Relaxed point defects in Mo2TeI2 (Cmcm)

Each is one defect in a periodic cell, named by the atoms that it adds and removes. Nearby atoms may have rearranged, and its site needn't be the most stable one. Unless it was free, the lattice is the bulk crystal's, which may come from another functional.

One Mo vacancy (I24Mo23Te12, charge -2, atomic moments summing to 1.8 μB), relaxed in r2SCAN+rVV10:
59
Lattice="9.2255 -3.6195 0 0 0 13.3515 -9.2255 -10.8584 0" pbc="T T T"
Mo 0.001 -5.54 0.719
I -2.821 -12.734 0.82
I -6.4 -9.115 0.814
I -2.818 -5.45 0.801
I 2.819 -5.443 0.794
Mo -1.33 -7.822 1.237
Mo 1.332 -7.819 1.233
Mo 7.958 -4.157 1.226
Mo 1.266 -0.536 1.226
Te 0.001 -10.159 1.656
Te -0.002 -2.893 1.711
Te 0.006 -13.672 3.331
I -3.246 -8.583 3.342
I 3.253 -8.582 3.341
Te 0.004 -6.533 3.335
I 5.987 -4.903 3.357
I 3.231 -1.282 3.363
Te -0.001 -10.095 4.895
Te 0.002 -2.854 4.925
Mo -1.349 -7.799 5.428
Mo 1.349 -7.799 5.432
Mo 7.904 -4.148 5.432
Mo 1.326 -0.528 5.432
I -2.812 -12.65 5.869
I -6.417 -9.024 5.879
Mo -0.002 -5.523 5.935
I -2.82 -5.431 5.86
I 2.815 -5.431 5.866
Mo -0.002 -12.729 5.961
Mo -0.003 -8.962 7.399
Mo 0.001 -1.695 7.408
I -2.817 -9.051 7.471
I 2.81 -9.048 7.48
I 6.406 -5.411 7.483
I 2.818 -1.788 7.491
Mo -1.355 -13.899 7.922
Mo -7.877 -10.28 7.923
Mo -1.351 -6.685 7.903
Mo 1.34 -6.684 7.906
Te -0.005 -4.374 8.406
Te -0.004 -11.603 8.494
I -3.255 -13.114 10.009
I -5.971 -9.494 10.009
Te -0.006 -7.966 10.004
I -3.262 -5.922 9.998
I 3.252 -5.916 9.999
Te -0.002 -0.704 9.991
Te -0.004 -4.388 11.597
Te 0.001 -11.65 11.71
Mo -1.351 -13.916 12.114
Mo -7.876 -10.298 12.114
Mo -1.351 -6.702 12.107
Mo 1.346 -6.699 12.105
I 2.811 -9.065 12.539
I -2.81 -9.071 12.553
Mo -0.003 -8.997 12.604
I 6.405 -5.447 12.558
I 2.812 -1.821 12.556
Mo -0.002 -1.699 12.597

One Mo vacancy (I24Mo23Te12, charge -1, atomic moments summing to 0.9 μB), loosely relaxed in r2SCAN+rVV10:
59
Lattice="9.2255 -3.6195 0 0 0 13.3515 -9.2255 -10.8584 0" pbc="T T T"
Mo -0.001 -5.548 0.722
I -2.741 -12.736 0.795
I -6.497 -9.103 0.781
I -2.82 -5.453 0.804
I 2.815 -5.451 0.802
Mo -1.335 -7.828 1.231
Mo 1.329 -7.829 1.226
Mo 7.969 -4.19 1.25
Mo 1.251 -0.56 1.245
Te -0.007 -10.168 1.64
Te 0.003 -2.919 1.729
Te 0.004 -13.684 3.346
I -3.25 -8.586 3.334
I 3.246 -8.587 3.337
Te 0.002 -6.546 3.333
I 5.995 -4.897 3.356
I 3.224 -1.273 3.352
Te 0.002 -10.1 4.897
Te 0.001 -2.856 4.932
Mo -1.351 -7.806 5.428
Mo 1.352 -7.804 5.431
Mo 7.903 -4.151 5.444
Mo 1.327 -0.533 5.442
I -2.808 -12.653 5.882
I -6.417 -9.031 5.886
Mo -0.003 -5.53 5.93
I -2.82 -5.436 5.851
I 2.814 -5.431 5.861
Mo -0.001 -12.738 5.964
Mo -0.002 -8.955 7.405
Mo 0.002 -1.701 7.416
I -2.816 -9.048 7.476
I 2.812 -9.044 7.482
I 6.407 -5.408 7.492
I 2.819 -1.783 7.501
Mo -1.347 -13.897 7.933
Mo -7.882 -10.275 7.933
Mo -1.355 -6.681 7.9
Mo 1.345 -6.68 7.904
Te -0.005 -4.375 8.403
Te 0.001 -11.596 8.503
I -3.219 -13.113 10.038
I -5.993 -9.478 10.024
Te -0.008 -7.952 9.998
I -3.257 -5.91 9.995
I 3.253 -5.91 10
Te -0.006 -0.744 10.009
Te 0.004 -11.608 11.624
Te -0.003 -4.388 11.596
Mo -1.271 -13.903 12.11
Mo -7.938 -10.293 12.09
Mo -1.357 -6.693 12.105
Mo 1.349 -6.693 12.103
I -2.824 -9.059 12.547
I 2.809 -9.061 12.531
Mo -0.008 -8.976 12.585
I 6.415 -5.415 12.556
I 2.818 -1.791 12.564
Mo 0.002 -1.73 12.617

One Mo vacancy (I24Mo23Te12, charge -3, atomic moments summing to 0.9 μB), relaxed in r2SCAN+rVV10:
59
Lattice="9.2255 -3.6195 0 0 0 13.3515 -9.2255 -10.8584 0" pbc="T T T"
Mo -0.001 -5.551 0.715
I -2.801 -12.722 0.835
I -6.424 -9.101 0.801
I -2.825 -5.455 0.799
I 2.825 -5.447 0.789
Mo -1.329 -7.824 1.245
Mo 1.331 -7.821 1.241
Mo 7.953 -4.173 1.242
Mo 1.24 -0.521 1.217
Te 0 -10.162 1.671
Te 0.007 -2.905 1.7
Te -0.006 -13.684 3.336
I -3.252 -8.579 3.349
I 3.257 -8.583 3.349
Te 0.004 -6.528 3.339
I 3.225 -1.273 3.35
I 5.968 -4.915 3.37
Te -0.002 -10.096 4.901
Te 0.001 -2.858 4.911
Mo -1.345 -7.796 5.431
Mo 1.347 -7.797 5.436
Mo 7.902 -4.153 5.435
Mo 1.322 -0.53 5.428
I -2.817 -12.652 5.871
I -6.417 -9.024 5.869
Mo -0.001 -5.516 5.94
I -2.821 -5.431 5.862
I 2.818 -5.431 5.869
Mo -0.006 -12.731 5.956
Mo -0.002 -8.962 7.406
Mo 0.006 -1.702 7.402
I -2.816 -9.047 7.476
I 2.811 -9.046 7.486
I 6.405 -5.418 7.494
I 2.823 -1.793 7.488
Mo -1.354 -13.908 7.929
Mo -7.876 -10.288 7.922
Mo -1.343 -6.681 7.906
Mo 1.336 -6.681 7.91
Te -0.002 -4.372 8.411
Te -0.002 -11.61 8.473
I -3.237 -13.105 10.021
I -5.966 -9.48 9.99
Te -0.006 -7.973 10.01
I -3.267 -5.928 10
I 3.258 -5.924 10
Te -0.007 -0.707 9.98
Te 0.016 -11.592 11.644
Te -0.008 -4.396 11.592
Mo -1.288 -13.894 12.146
Mo -7.909 -10.292 12.097
Mo -1.351 -6.714 12.108
Mo 1.342 -6.708 12.106
I 2.815 -9.066 12.548
I 6.405 -5.429 12.543
I 2.814 -1.809 12.541
I -2.816 -9.076 12.568
Mo -0.003 -9.019 12.627
Mo -0.002 -1.708 12.592

One Te vacancy (I24Mo24Te11, charge -2), loosely relaxed in r2SCAN+rVV10:
59
Lattice="9.2255 -3.6195 0 0 0 13.3515 -9.2255 -10.8584 0" pbc="T T T"
Mo -0.004 -12.835 0.741
Mo 0.01 -5.539 0.728
I -2.809 -12.669 0.792
I -6.426 -9.037 0.785
I -2.809 -5.456 0.805
I 2.83 -5.456 0.801
Mo -1.337 -7.819 1.245
Mo 1.353 -7.821 1.244
Mo 7.968 -4.116 1.179
Mo 1.256 -0.493 1.179
Te 0.004 -2.86 1.722
Te 0.005 -10.14 1.757
I -6.116 -11.978 3.336
I -3.256 -8.584 3.334
I 3.277 -8.59 3.336
Te 0.014 -6.531 3.334
I 6.104 -4.742 3.335
Te 0.002 -10.139 4.912
Te 0.007 -2.86 4.947
Mo -1.337 -7.818 5.418
Mo 1.354 -7.824 5.426
Mo 7.97 -4.117 5.49
Mo 1.261 -0.494 5.49
Mo -0.002 -12.834 5.924
I -2.807 -12.668 5.88
I -6.424 -9.039 5.88
I -2.809 -5.453 5.863
Mo 0.009 -5.542 5.942
I 2.831 -5.463 5.872
Mo 0.002 -9.003 7.386
I -2.812 -9.064 7.458
I 2.815 -9.069 7.481
Mo 0.003 -1.711 7.461
I 6.408 -5.434 7.572
I 2.822 -1.804 7.567
Mo -1.341 -6.706 7.903
Mo 1.345 -6.71 7.909
Mo -1.355 -13.902 7.957
Mo -7.872 -10.279 7.957
Te -0.002 -11.592 8.438
Te 0.005 -4.402 8.417
I -3.262 -13.093 10.009
I -5.947 -9.452 10.008
Te -0.002 -7.977 10.01
I 3.249 -5.958 10.012
I -3.255 -5.945 10.008
Te 0.002 -0.701 10.011
Te 0.001 -11.596 11.581
Te 0.004 -4.401 11.604
Mo -1.355 -13.903 12.064
Mo -7.871 -10.281 12.063
Mo -1.338 -6.708 12.115
Mo 1.344 -6.709 12.115
I 6.405 -5.435 12.442
I 2.821 -1.808 12.444
I 2.814 -9.069 12.543
I -2.812 -9.067 12.557
Mo 0.001 -9.002 12.635
Mo 0.001 -1.713 12.562

One Te vacancy (I24Mo24Te11, charge -1, atomic moments summing to 0.8 μB), loosely relaxed in r2SCAN+rVV10:
59
Lattice="9.2255 -3.6195 0 0 0 13.3515 -9.2255 -10.8584 0" pbc="T T T"
Mo 0.011 -5.541 0.731
Mo -0.007 -12.827 0.75
I -2.808 -12.673 0.791
I -6.432 -9.036 0.782
I -2.804 -5.455 0.809
I 2.828 -5.46 0.804
Mo -7.958 -11.353 1.173
Mo -1.339 -7.822 1.239
Mo 1.355 -7.825 1.237
Mo 7.954 -4.121 1.174
Te 0.004 -10.14 1.745
Te 0.006 -2.854 1.722
I -6.119 -11.976 3.333
I -3.247 -8.587 3.33
I 3.262 -8.593 3.337
Te 0.015 -6.544 3.334
I 6.108 -4.739 3.335
Te 0.003 -10.14 4.921
Te 0.01 -2.856 4.947
Mo -1.34 -7.822 5.426
Mo 1.357 -7.827 5.432
Mo 7.96 -4.122 5.494
Mo 1.274 -0.499 5.494
Mo -0.001 -12.83 5.916
I -2.801 -12.671 5.877
I -6.429 -9.039 5.883
I -2.806 -5.452 5.861
Mo 0.01 -5.543 5.939
I 2.829 -5.464 5.867
Mo 0.003 -8.983 7.406
I -2.812 -9.061 7.468
I 2.817 -9.064 7.488
Mo 0.004 -1.713 7.459
I 6.412 -5.44 7.556
I 2.82 -1.805 7.553
Mo -1.346 -6.7 7.904
Mo 1.352 -6.704 7.909
Mo -1.359 -13.907 7.956
Mo -7.87 -10.283 7.956
Te 0.006 -4.4 8.414
Te -0.003 -11.606 8.454
I -3.257 -13.1 10.009
I -5.959 -9.457 10.009
Te -0.001 -7.967 10.009
I -3.247 -5.938 10.01
I 3.244 -5.945 10.012
Te 0 -0.71 10.01
Te -0.002 -11.609 11.563
Te 0.006 -4.399 11.607
Mo -1.36 -13.908 12.065
Mo -7.87 -10.285 12.062
Mo -1.343 -6.701 12.115
Mo 1.351 -6.704 12.115
I -2.814 -9.06 12.549
I 2.814 -9.066 12.536
I 6.409 -5.439 12.465
I 2.819 -1.806 12.466
Mo 0.001 -8.985 12.611
Mo 0.001 -1.714 12.563

One I vacancy (I23Mo24Te12, charge +1), relaxed in r2SCAN+rVV10:
59
Lattice="9.2255 -3.6195 0 0 0 13.3515 -9.2255 -10.8584 0" pbc="T T T"
Mo 0.011 -12.775 0.733
Mo -0.002 -5.521 0.727
I -2.801 -12.663 0.816
I -6.398 -9.072 0.798
I 2.824 -5.466 0.766
I -2.812 -5.452 0.864
Mo 1.326 -7.787 1.109
Mo -1.318 -7.809 1.248
Mo 7.874 -4.182 1.238
Mo 1.354 -0.571 1.233
Te 0.087 -10.107 1.734
Te 0 -2.872 1.744
Te 0.01 -13.771 3.336
I -3.2 -8.597 3.336
Te 0.15 -6.578 3.338
I 5.965 -4.961 3.335
I 3.252 -1.351 3.338
Te 0.082 -10.106 4.943
Te -0.001 -2.872 4.927
Mo -1.322 -7.808 5.425
Mo 7.873 -4.182 5.432
Mo 1.357 -0.572 5.438
Mo 1.321 -7.785 5.569
I -2.817 -5.451 5.811
Mo 0.008 -12.777 5.939
I -2.804 -12.666 5.856
I -6.4 -9.069 5.875
Mo -0.007 -5.518 5.947
I 2.82 -5.463 5.912
I -2.829 -9.044 7.447
Mo -0.024 -8.953 7.441
Mo -0.009 -1.709 7.41
I 6.404 -5.422 7.476
I 2.803 -1.819 7.491
I 2.797 -9.034 7.566
Mo -1.36 -13.915 7.91
Mo -7.877 -10.303 7.917
Mo -1.401 -6.666 7.905
Mo 1.313 -6.656 7.973
Te -0.011 -11.615 8.422
Te -0.056 -4.362 8.421
I -3.251 -13.136 10.009
I -5.977 -9.527 10.012
Te -0.094 -7.932 10.014
I -3.275 -5.893 10.016
I 3.217 -5.847 10.013
Te -0.013 -0.711 10.011
Te -0.008 -11.615 11.602
Te -0.052 -4.364 11.605
Mo -1.357 -13.916 12.115
Mo -7.875 -10.303 12.107
Mo -1.398 -6.668 12.121
Mo 1.316 -6.658 12.056
I 2.8 -9.033 12.458
I 6.405 -5.423 12.545
I 2.805 -1.816 12.533
I -2.828 -9.044 12.579
Mo -0.023 -8.956 12.587
Mo -0.009 -1.71 12.613

One interstitial Mo atom (I24Mo25Te12, charge +2), loosely relaxed in r2SCAN+rVV10:
61
Lattice="9.2255 -3.6195 0 0 0 13.3515 -9.2255 -10.8584 0" pbc="T T T"
I -6.359 -9.061 0.567
Mo -0.038 -12.797 0.658
I -2.829 -12.68 0.768
Mo -0.032 -5.595 0.757
I -2.845 -5.467 0.818
I 2.795 -5.482 0.827
Mo 7.783 -4.202 1.041
Mo -1.394 -7.851 1.228
Mo 1.325 -7.853 1.236
Mo 1.36 -0.544 1.151
Te 0.022 -2.918 1.589
Te -0.047 -10.156 1.712
Te 0.945 -13.216 3.326
I 3.205 -8.651 3.338
I -3.294 -8.642 3.334
Te -0.04 -6.597 3.337
I 6.048 -4.925 3.332
I 3.263 -1.456 3.343
Mo -0.386 -0.927 3.338
Te -0.05 -10.16 4.962
Te 0.014 -2.927 5.085
Mo -1.397 -7.854 5.442
Mo 1.326 -7.857 5.436
Mo 1.362 -0.559 5.516
Mo 7.777 -4.218 5.637
I 2.791 -5.481 5.85
I -2.834 -12.692 5.904
Mo -0.037 -5.604 5.922
I -2.85 -5.47 5.853
Mo -0.044 -12.819 6.002
I -6.362 -9.073 6.097
Mo -0.024 -8.968 7.426
I -2.832 -9.076 7.512
I 2.793 -9.054 7.496
Mo -0.038 -1.69 7.522
I 2.784 -1.814 7.58
I 6.346 -5.423 7.732
Mo -1.393 -6.698 7.913
Mo 1.324 -6.699 7.908
Mo -1.403 -13.874 8.025
Mo -7.902 -10.284 8.009
Te -0.032 -4.396 8.417
Te -0.015 -11.59 8.452
I -3.292 -12.969 10.012
I -5.985 -9.474 10.007
Te -0.027 -7.945 10.011
I -3.28 -5.927 10.01
I 3.185 -5.918 10.014
Te -0.033 -0.696 10.011
Te -0.009 -11.587 11.56
Te -0.03 -4.395 11.609
Mo -1.398 -13.865 11.998
Mo -7.901 -10.279 12.009
Mo -1.387 -6.696 12.113
Mo 1.325 -6.696 12.121
I 6.349 -5.414 12.304
I 2.785 -1.809 12.444
I -2.826 -9.075 12.507
I 2.795 -9.049 12.526
Mo -0.041 -1.682 12.505
Mo -0.022 -8.964 12.595

One interstitial Mo atom (I24Mo25Te12, charge +4), loosely relaxed in r2SCAN+rVV10:
61
Lattice="9.2255 -3.6195 0 0 0 13.3515 -9.2255 -10.8584 0" pbc="T T T"
Mo -0.012 -12.777 0.72
I -6.452 -8.904 0.837
Mo -0.01 -5.576 0.8
I -2.778 -12.765 0.864
I 2.785 -5.557 0.9
I -2.988 -5.502 0.855
Mo -7.776 -11.324 1.195
Mo -1.381 -7.815 1.25
Mo 7.899 -4.31 1.203
Mo 1.328 -7.926 1.263
Te -0.104 -10.147 1.753
Te 0.343 -2.874 1.873
Te -0.015 -13.819 3.3
I -5.928 -12.109 3.326
I 3.181 -8.745 3.343
I -3.271 -8.558 3.326
Te 0.02 -6.598 3.341
I 6.065 -5.141 3.295
Te -0.091 -10.134 4.939
Te 0.073 -2.913 4.944
Mo 1.334 -7.874 5.446
Mo -1.396 -7.805 5.446
Mo 7.891 -4.252 5.432
Mo 1.373 -0.558 5.441
I -2.847 -12.768 5.83
I -6.457 -9.016 5.837
I -2.802 -5.417 5.845
Mo -0.037 -12.792 5.917
Mo 0.017 -5.583 5.917
I 2.839 -5.532 5.867
Mo -0.062 -8.954 7.42
Mo 0.035 -1.682 7.435
I 2.753 -9.101 7.51
I -2.875 -8.987 7.49
I 6.444 -5.46 7.497
I 2.853 -1.731 7.506
Mo -1.373 -13.934 7.891
Mo -7.878 -10.245 7.901
Mo 1.334 -6.714 7.908
Mo -1.373 -6.638 7.913
Te -0.082 -11.607 8.395
Te 0.034 -4.355 8.4
I -3.217 -13.179 10.016
I -6.013 -9.334 9.971
Te -0.06 -7.948 10.038
I 3.23 -6.006 10.039
I -3.212 -5.761 10.033
Te 0.066 -0.685 10.02
Te 0.244 -4.381 11.463
Te -0.068 -11.595 11.607
Mo -1.31 -13.96 12.099
Mo -7.811 -10.161 12.092
Mo -1.377 -6.595 12.113
Mo 1.344 -6.756 12.16
I 2.731 -9.137 12.521
I -2.872 -8.965 12.516
Mo 0.252 -1.727 12.531
I 3.044 -1.586 12.509
Mo -0.08 -8.961 12.627
I 6.023 -5.177 12.561
Mo -1.343 -3.384 13.294

One interstitial Mo atom (I24Mo25Te12, charge -2), loosely relaxed in r2SCAN+rVV10:
61
Lattice="9.2255 -3.6195 0 0 0 13.3515 -9.2255 -10.8584 0" pbc="T T T"
I -6.366 -9.057 0.562
Mo 0.009 -12.728 0.664
Mo -0.005 -5.579 0.705
I 2.841 -5.496 0.758
I -2.845 -5.436 0.794
I -2.803 -12.671 0.859
Mo 7.927 -4.155 1.117
Mo 1.327 -0.522 1.064
Mo -1.383 -7.809 1.218
Mo 1.326 -7.831 1.211
Te 0.074 -2.975 1.532
Te -0.052 -10.096 1.724
Te 0.71 -13.01 3.29
I -3.308 -8.61 3.32
I 3.229 -8.641 3.326
Te -0.012 -6.557 3.328
I 6.222 -4.95 3.338
I 3.065 -1.408 3.358
Mo -0.074 -1.041 3.361
Te -0.049 -10.143 4.94
Te 0.036 -3.016 5.173
Mo 1.32 -7.865 5.445
Mo -1.384 -7.847 5.437
Mo 7.905 -4.214 5.596
Mo 1.313 -0.61 5.646
I -2.809 -12.715 5.817
I -2.863 -5.478 5.866
I 2.836 -5.523 5.895
Mo 0.002 -12.808 5.974
Mo -0.016 -5.625 5.963
I -6.382 -9.132 6.082
Mo -0.044 -9.003 7.4
I -2.859 -9.093 7.477
I 2.778 -9.108 7.5
I 6.324 -5.423 7.637
Mo -0.062 -1.74 7.577
I 2.779 -1.831 7.729
Mo -1.396 -6.731 7.914
Mo 1.321 -6.744 7.93
Mo -1.429 -13.875 8
Mo -7.94 -10.281 8.068
Te -0.063 -11.584 8.431
Te -0.042 -4.449 8.435
I -3.325 -12.996 10.018
I -6 -9.365 9.999
Te -0.057 -7.978 10.005
I 3.215 -5.953 10.008
I -3.296 -5.923 10
Te -0.136 -0.682 10.022
Te -0.073 -11.556 11.549
Te -0.033 -4.402 11.588
Mo -1.421 -13.848 12.035
Mo -7.936 -10.242 11.955
Mo -1.384 -6.698 12.095
Mo 1.316 -6.713 12.083
I 6.34 -5.389 12.448
I 2.79 -1.775 12.354
I -2.852 -9.062 12.532
I 2.779 -9.074 12.505
Mo -0.046 -1.695 12.489
Mo -0.042 -8.977 12.606

One interstitial Mo atom (I24Mo25Te12, charge -4), loosely relaxed in r2SCAN+rVV10:
61
Lattice="9.2255 -3.6195 0 0 0 13.3515 -9.2255 -10.8584 0" pbc="T T T"
Mo 3.015 -6.454 0.382
I -2.889 -12.784 0.668
Mo -0.077 -12.815 0.701
Mo 0.512 -5.589 0.729
I -6.462 -8.99 0.819
I -2.877 -5.532 0.837
Mo 7.799 -4.302 0.919
Mo -1.294 -7.772 1.21
Mo 1.329 -0.541 1.223
Mo 1.427 -8.012 1.341
Te -0.086 -2.887 1.616
Te -0.128 -10.214 1.688
I 2.939 -4.416 2.059
Te -0.06 -13.801 3.329
I -3.25 -8.547 3.339
Te 0.073 -6.567 3.297
I -5.873 -11.925 3.359
I 3.33 -8.687 3.369
I 6.101 -5.139 3.476
Te -0.019 -10.137 4.888
Te 0.205 -2.878 4.87
Mo -7.793 -11.356 5.421
Mo 1.372 -7.87 5.419
Mo -1.325 -7.802 5.391
Mo 7.975 -4.247 5.399
I -2.797 -12.765 5.839
I -2.751 -5.41 5.784
Mo 0.028 -12.779 5.922
I -6.396 -8.961 5.881
Mo 0.063 -5.557 5.891
I 2.885 -5.534 5.895
I -2.858 -9.031 7.42
Mo -0.033 -8.985 7.378
I 6.52 -5.536 7.448
Mo 0.115 -1.748 7.365
I 2.798 -9.131 7.516
I 2.922 -1.754 7.458
Mo -7.838 -10.277 7.903
Mo -1.337 -6.683 7.856
Mo 1.353 -6.742 7.903
Mo 7.917 -3.138 7.886
Te -0.053 -11.644 8.407
Te 0.06 -4.405 8.396
Te -0.091 -8.009 9.95
I 3.298 -5.938 9.868
Te 0.093 -0.746 9.947
I -5.925 -9.425 9.972
I -3.2 -5.816 9.97
I 5.937 -2.539 9.96
Te -0.034 -11.59 11.598
Te 0.094 -4.373 11.658
Mo 1.458 -6.723 11.941
Mo 7.93 -3.148 12.026
Mo -7.846 -10.249 12.099
Mo -1.287 -6.646 12.154
I 2.921 -9.163 12.302
I -2.802 -9.005 12.521
Mo 0.034 -1.652 12.546
I 2.923 -1.702 12.546
Mo 0.072 -8.956 12.599
I 5.62 -5.784 12.873

One interstitial Mo atom (I24Mo25Te12, charge +3, atomic moments summing to 0.9 μB), loosely relaxed in r2SCAN+rVV10:
61
Lattice="9.2255 -3.6195 0 0 0 13.3515 -9.2255 -10.8584 0" pbc="T T T"
Mo 0.028 -12.771 0.701
I -6.417 -8.92 0.821
Mo -0.069 -5.582 0.784
I -2.734 -12.708 0.862
I -2.967 -5.541 0.87
I 2.731 -5.502 0.89
Mo -7.761 -11.333 1.192
Mo -1.397 -7.851 1.25
Mo 7.897 -4.277 1.196
Mo 1.314 -7.889 1.268
Te -0.065 -10.15 1.752
Te 0.31 -2.863 1.87
Te 0.007 -13.816 3.292
I -5.925 -12.136 3.329
I 3.198 -8.676 3.347
I -3.279 -8.608 3.337
Te -0.024 -6.595 3.347
I 6.045 -5.088 3.293
Te -0.054 -10.137 4.94
Te 0.049 -2.915 4.947
Mo 1.334 -7.857 5.449
Mo -1.391 -7.827 5.448
Mo 7.894 -4.238 5.429
Mo 1.372 -0.569 5.437
I -2.831 -12.749 5.829
I -6.44 -9.033 5.831
Mo -0.019 -12.794 5.914
Mo -0.003 -5.58 5.931
I 2.822 -5.508 5.877
I -2.822 -5.448 5.858
Mo -0.044 -8.967 7.42
Mo 0.027 -1.699 7.425
I 2.77 -9.086 7.506
I -2.857 -9.034 7.497
I 6.435 -5.451 7.487
I 2.845 -1.764 7.5
Mo -1.359 -13.934 7.887
Mo -7.868 -10.267 7.896
Mo -1.377 -6.674 7.915
Mo 1.329 -6.712 7.916
Te -0.047 -11.618 8.392
Te 0.008 -4.371 8.406
I -5.99 -9.359 9.949
I -3.193 -13.153 10.004
Te -0.04 -7.968 10.032
I -3.231 -5.837 10.032
Te 0.055 -0.701 10.019
I 3.215 -5.969 10.051
Te 0.145 -4.372 11.497
Te -0.035 -11.6 11.583
Mo -1.289 -13.953 12.094
Mo -7.783 -10.175 12.076
Mo -1.385 -6.667 12.113
Mo 1.313 -6.732 12.156
I 2.758 -9.084 12.536
I -2.855 -9.037 12.519
Mo 0.298 -1.742 12.538
I 3.084 -1.593 12.514
Mo -0.054 -8.98 12.625
I 5.937 -5.087 12.598
Mo -1.426 -3.253 13.308

One interstitial Mo atom (I24Mo25Te12, charge +1, atomic moments summing to 0.9 μB), loosely relaxed in r2SCAN+rVV10:
61
Lattice="9.2255 -3.6195 0 0 0 13.3515 -9.2255 -10.8584 0" pbc="T T T"
I -6.362 -9.064 0.565
Mo -0.042 -12.808 0.662
Mo -0.031 -5.592 0.743
I -2.833 -12.681 0.76
I -2.846 -5.465 0.81
I 2.796 -5.478 0.815
Mo 7.799 -4.198 1.024
Mo 1.354 -0.544 1.135
Mo -1.39 -7.847 1.227
Mo 1.326 -7.847 1.236
Te 0.039 -2.919 1.578
Te -0.041 -10.152 1.717
Te 0.93 -13.207 3.339
I -3.293 -8.639 3.332
I 3.216 -8.645 3.337
Te -0.038 -6.583 3.335
I 6.063 -4.895 3.338
I 3.263 -1.448 3.339
Mo -0.372 -0.936 3.337
Te -0.041 -10.153 4.953
Te 0.044 -2.919 5.094
Mo -1.391 -7.849 5.44
Mo 1.327 -7.85 5.435
Mo 1.364 -0.548 5.53
Mo 7.797 -4.199 5.654
I -2.835 -12.683 5.92
Mo -0.032 -5.598 5.928
I -2.848 -5.466 5.854
I 2.797 -5.48 5.86
Mo -0.045 -12.814 6.01
I -6.358 -9.068 6.11
Mo -0.024 -8.975 7.415
I -2.83 -9.083 7.501
I 2.793 -9.06 7.492
Mo -0.045 -1.7 7.526
I 2.785 -1.813 7.597
I 6.336 -5.422 7.726
Mo -1.391 -6.707 7.91
Mo 1.323 -6.707 7.91
Mo -1.414 -13.87 8.038
Mo -7.913 -10.283 8.019
Te -0.037 -4.406 8.414
Te -0.029 -11.584 8.455
I -3.302 -12.967 10.016
I -5.988 -9.469 10.01
Te -0.03 -7.957 10.01
I -3.284 -5.932 10.008
I 3.187 -5.924 10.012
Te -0.044 -0.702 10.011
Te -0.021 -11.586 11.57
Te -0.034 -4.406 11.603
Mo -1.407 -13.868 11.992
Mo -7.911 -10.283 12.005
Mo -1.387 -6.706 12.109
Mo 1.322 -6.705 12.116
I 6.339 -5.42 12.303
I 2.788 -1.811 12.426
I -2.828 -9.081 12.514
I 2.793 -9.057 12.529
Mo -0.044 -1.702 12.497
Mo -0.023 -8.974 12.604

One interstitial Mo atom (I24Mo25Te12, charge -1, atomic moments summing to 0.8 μB), loosely relaxed in r2SCAN+rVV10:
61
Lattice="9.2255 -3.6195 0 0 0 13.3515 -9.2255 -10.8584 0" pbc="T T T"
Mo 0.007 -12.713 0.629
I -6.366 -9.038 0.576
Mo -0.02 -5.575 0.715
I -2.801 -12.671 0.814
I 2.828 -5.478 0.771
I -2.851 -5.431 0.791
Mo -7.895 -11.372 1.051
Mo 7.937 -4.149 1.072
Mo -1.393 -7.805 1.215
Mo 1.32 -7.822 1.216
Te 0.047 -2.952 1.546
Te -0.058 -10.084 1.72
Te 0.616 -12.989 3.246
I -3.313 -8.606 3.321
I 3.216 -8.643 3.328
Te -0.027 -6.562 3.335
I 6.233 -4.895 3.327
I 3.056 -1.38 3.354
Mo -0.061 -0.998 3.387
Te -0.061 -10.149 4.957
Te -0.002 -3.031 5.163
Mo -1.396 -7.852 5.444
Mo 1.315 -7.869 5.446
Mo 7.892 -4.262 5.651
Mo 1.313 -0.646 5.66
I -2.822 -12.761 5.858
I -2.869 -5.486 5.881
I 2.82 -5.521 5.894
Mo -0.012 -12.865 5.967
I -6.401 -9.144 6.032
Mo -0.032 -5.635 5.97
Mo -0.048 -9 7.41
I -2.863 -9.099 7.485
I 2.775 -9.112 7.497
Mo -0.037 -1.761 7.595
I 6.336 -5.447 7.702
I 2.796 -1.85 7.737
Mo -1.405 -6.736 7.927
Mo 1.322 -6.748 7.93
Mo -1.414 -13.898 8.022
Mo -7.912 -10.293 8.054
Te -0.047 -11.602 8.403
Te -0.035 -4.462 8.448
I -3.307 -12.99 10.011
I -5.985 -9.364 9.985
Te -0.047 -7.975 10.007
I 3.213 -5.959 10.014
I -3.297 -5.922 10.007
Te -0.083 -0.685 10.023
Te -0.05 -11.547 11.523
Te -0.027 -4.397 11.597
Mo -1.401 -13.84 12.003
Mo -7.905 -10.23 11.953
Mo -1.388 -6.69 12.094
Mo 1.317 -6.703 12.092
I 6.359 -5.377 12.417
I 2.813 -1.76 12.361
I -2.849 -9.055 12.521
I 2.776 -9.062 12.515
Mo -0.017 -1.682 12.483
Mo -0.043 -8.962 12.602
